Relaxed structures: P63/mmc BN(0001) on R-3m CdCl2(0001)

9 cells of BN(0001) on 4 of CdCl2(0001), with [1-210] along [1-210]; the film is strained by +2.3% and +2.3% in the plane and +0.4% along its normal. The learned potential PET-MAD placed the film on the substrate, for up to three pairs of terminations. DFT then relaxed up to 6 Å on each side of the interface, with the rest of the substrate held and the rest of the film rigid, and the same atoms of each slab alone.

The interface (54 B, 16 Cd, 32 Cl and 54 N atoms), relaxed in r2SCAN+rVV10:
156
Lattice="7.6803 0 0 -3.8401 6.6513 0 0 0 53.76" pbc="T T F"
Cl 1.917 1.107 6.703
Cl 5.757 1.107 6.703
Cl -0.003 4.432 6.703
Cl 3.837 4.432 6.703
Cd 1.918 3.325 8.147
Cd 5.758 3.325 8.147
Cd -0.002 6.651 8.147
Cd 3.838 6.651 8.147
Cl -0.003 2.217 9.582
Cl 3.838 2.217 9.582
Cl -1.923 5.542 9.582
Cl 1.918 5.542 9.582
Cl 0 0 12.544
Cl 3.84 0 12.544
Cl -1.92 3.326 12.544
Cl 1.92 3.326 12.544
Cd 0 2.217 13.983
Cd 3.84 2.217 13.983
Cd -1.92 5.543 13.983
Cd 1.92 5.543 13.983
Cl 1.92 1.109 15.423
Cl 5.76 1.109 15.423
Cl 0 4.434 15.423
Cl 3.84 4.434 15.423
Cl 0 2.217 18.336
Cl 3.84 2.217 18.336
Cl -1.92 5.543 18.336
Cl 1.92 5.543 18.336
Cd 1.92 1.109 19.775
Cd 5.76 1.109 19.775
Cd 0 4.434 19.775
Cd 3.84 4.434 19.775
Cl 0 0 21.215
Cl 3.84 0 21.215
Cl -1.92 3.326 21.215
Cl 1.92 3.326 21.215
Cl 1.928 1.111 24.158
Cl 5.765 1.109 24.158
Cl 0.007 4.435 24.157
Cl 3.847 4.437 24.16
Cd 0.007 0.003 25.59
Cd 3.847 0 25.587
Cd -1.912 3.327 25.591
Cd 1.926 3.328 25.591
Cl 0.007 2.218 27.029
Cl 3.847 2.216 27.021
Cl -1.913 5.546 27.025
Cl 1.927 5.546 27.026
N 0.009 0.375 30.331
N 2.57 0.375 30.339
N 5.129 0.375 30.338
B 1.29 1.115 30.338
B 6.409 1.114 30.338
N -1.271 2.592 30.342
N 1.291 2.593 30.342
B 0.01 3.33 30.339
N 0.009 4.808 30.335
B -1.271 5.548 30.343
B 1.29 5.548 30.341
B 3.849 5.548 30.349
B 3.85 1.115 30.351
N 3.85 2.593 30.37
B 2.571 3.332 30.358
B 5.129 3.331 30.359
N -2.551 4.809 30.357
N 2.57 4.809 30.354
B 0.003 0.373 33.631
B 2.563 0.372 33.631
B 5.123 0.373 33.631
N 1.283 1.111 33.63
N 3.843 1.111 33.631
N 6.403 1.112 33.63
B -1.277 2.59 33.631
B 1.283 2.59 33.631
B 3.843 2.59 33.631
N 0.003 3.329 33.631
N 2.563 3.328 33.631
N 5.123 3.329 33.631
B -2.557 4.807 33.631
B 0.003 4.807 33.631
B 2.563 4.806 33.631
N -1.277 5.546 33.631
N 1.283 5.546 33.631
N 3.843 5.546 33.631
N 0.002 0.372 36.898
N 2.562 0.372 36.898
N 5.122 0.372 36.898
B 1.282 1.111 36.898
B 3.842 1.111 36.898
B 6.402 1.111 36.898
N -1.278 2.589 36.898
N 1.282 2.589 36.898
N 3.842 2.589 36.898
B 0.002 3.328 36.898
B 2.562 3.328 36.898
B 5.122 3.328 36.898
N -2.558 4.806 36.898
N 0.002 4.806 36.898
N 2.562 4.806 36.898
B -1.278 5.545 36.898
B 1.282 5.545 36.898
B 3.842 5.545 36.898
B 0.002 0.372 40.148
B 2.562 0.372 40.148
B 5.122 0.372 40.148
N 1.282 1.111 40.148
N 3.842 1.111 40.148
N 6.402 1.111 40.148
B -1.278 2.589 40.148
B 1.282 2.589 40.148
B 3.842 2.589 40.148
N 0.002 3.328 40.148
N 2.562 3.328 40.148
N 5.122 3.328 40.148
B -2.558 4.806 40.148
B 0.002 4.806 40.148
B 2.562 4.806 40.148
N -1.278 5.545 40.148
N 1.282 5.545 40.148
N 3.842 5.545 40.148
N 0.004 0.369 43.541
N 2.565 0.369 43.541
N 5.125 0.369 43.541
B 1.285 1.108 43.542
B 3.845 1.108 43.542
B 6.405 1.108 43.542
N -1.276 2.586 43.541
N 1.284 2.586 43.541
N 3.845 2.586 43.541
B 0.005 3.326 43.542
B 2.565 3.326 43.542
B 5.125 3.326 43.542
N -2.556 4.803 43.541
N 0.004 4.803 43.541
N 2.565 4.803 43.541
B -1.275 5.543 43.542
B 1.285 5.543 43.542
B 3.845 5.543 43.542
B 0.008 0.384 46.91
B 2.568 0.384 46.91
B 5.129 0.384 46.91
N 1.288 1.123 46.911
N 3.849 1.123 46.911
N 6.409 1.123 46.911
B -1.272 2.601 46.91
B 1.288 2.601 46.91
B 3.849 2.601 46.91
N 0.008 3.34 46.911
N 2.568 3.34 46.911
N 5.128 3.34 46.911
B -2.552 4.819 46.91
B 0.008 4.819 46.91
B 2.568 4.819 46.91
N -1.272 5.557 46.911
N 1.288 5.557 46.911
N 3.848 5.557 46.911

The strained slab of P63/mmc BN(0001) alone (54 B and 54 N atoms), relaxed in r2SCAN+rVV10:
108
Lattice="7.6803 0 0 -3.8401 6.6513 0 0 0 30.24" pbc="T T F"
N 0.019 0.375 6.731
N 2.579 0.375 6.731
N 5.139 0.375 6.731
B 1.299 1.114 6.732
B 3.859 1.114 6.733
B 6.42 1.114 6.733
N -1.261 2.592 6.73
N 1.299 2.592 6.73
N 3.859 2.592 6.73
B 0.019 3.331 6.733
B 2.579 3.331 6.732
B 5.139 3.331 6.732
N -2.541 4.809 6.73
N 0.019 4.809 6.731
N 2.579 4.809 6.731
B -1.261 5.548 6.732
B 1.299 5.548 6.732
B 3.859 5.548 6.732
B 0.003 0.37 10.1
B 2.563 0.37 10.1
B 5.123 0.37 10.1
N 1.282 1.109 10.1
N 3.843 1.109 10.1
N 6.403 1.11 10.1
B -1.277 2.587 10.101
B 1.283 2.587 10.1
B 3.843 2.587 10.1
N 0.002 3.327 10.1
N 2.563 3.327 10.1
N 5.123 3.326 10.1
B -2.557 4.804 10.1
B 0.003 4.805 10.1
B 2.563 4.804 10.1
N -1.278 5.544 10.1
N 1.282 5.544 10.1
N 3.842 5.544 10.1
N 0.003 0.373 13.497
N 2.564 0.373 13.497
N 5.124 0.373 13.497
B 1.284 1.112 13.497
B 3.844 1.112 13.497
B 6.404 1.112 13.497
N -1.276 2.59 13.497
N 1.284 2.59 13.497
N 3.844 2.59 13.497
B 0.003 3.329 13.497
B 2.564 3.329 13.497
B 5.124 3.329 13.497
N -2.557 4.807 13.497
N 0.003 4.807 13.497
N 2.564 4.807 13.497
B -1.277 5.546 13.497
B 1.284 5.546 13.497
B 3.844 5.546 13.497
B 0.003 0.373 16.746
B 2.564 0.373 16.746
B 5.124 0.373 16.746
N 1.284 1.112 16.746
N 3.844 1.112 16.746
N 6.404 1.112 16.746
B -1.276 2.59 16.746
B 1.284 2.59 16.746
B 3.844 2.59 16.746
N 0.003 3.329 16.746
N 2.564 3.329 16.746
N 5.124 3.329 16.746
B -2.557 4.807 16.746
B 0.003 4.807 16.746
B 2.564 4.807 16.746
N -1.277 5.546 16.746
N 1.284 5.546 16.746
N 3.844 5.546 16.746
N 0.006 0.37 20.14
N 2.566 0.37 20.14
N 5.126 0.37 20.14
B 1.286 1.11 20.14
B 3.846 1.11 20.14
B 6.406 1.11 20.14
N -1.274 2.587 20.14
N 1.286 2.587 20.14
N 3.846 2.587 20.14
B 0.006 3.327 20.14
B 2.566 3.327 20.14
B 5.126 3.327 20.14
N -2.554 4.804 20.14
N 0.006 4.804 20.14
N 2.566 4.804 20.14
B -1.274 5.544 20.14
B 1.286 5.544 20.14
B 3.846 5.544 20.14
B 0.01 0.385 23.508
B 2.57 0.385 23.508
B 5.13 0.385 23.508
N 1.29 1.124 23.51
N 3.85 1.124 23.51
N 6.41 1.124 23.51
B -1.27 2.602 23.508
B 1.29 2.602 23.508
B 3.85 2.602 23.508
N 0.01 3.341 23.51
N 2.57 3.341 23.51
N 5.13 3.341 23.51
B -2.55 4.82 23.508
B 0.01 4.82 23.508
B 2.57 4.82 23.508
N -1.27 5.558 23.51
N 1.29 5.558 23.51
N 3.85 5.558 23.51
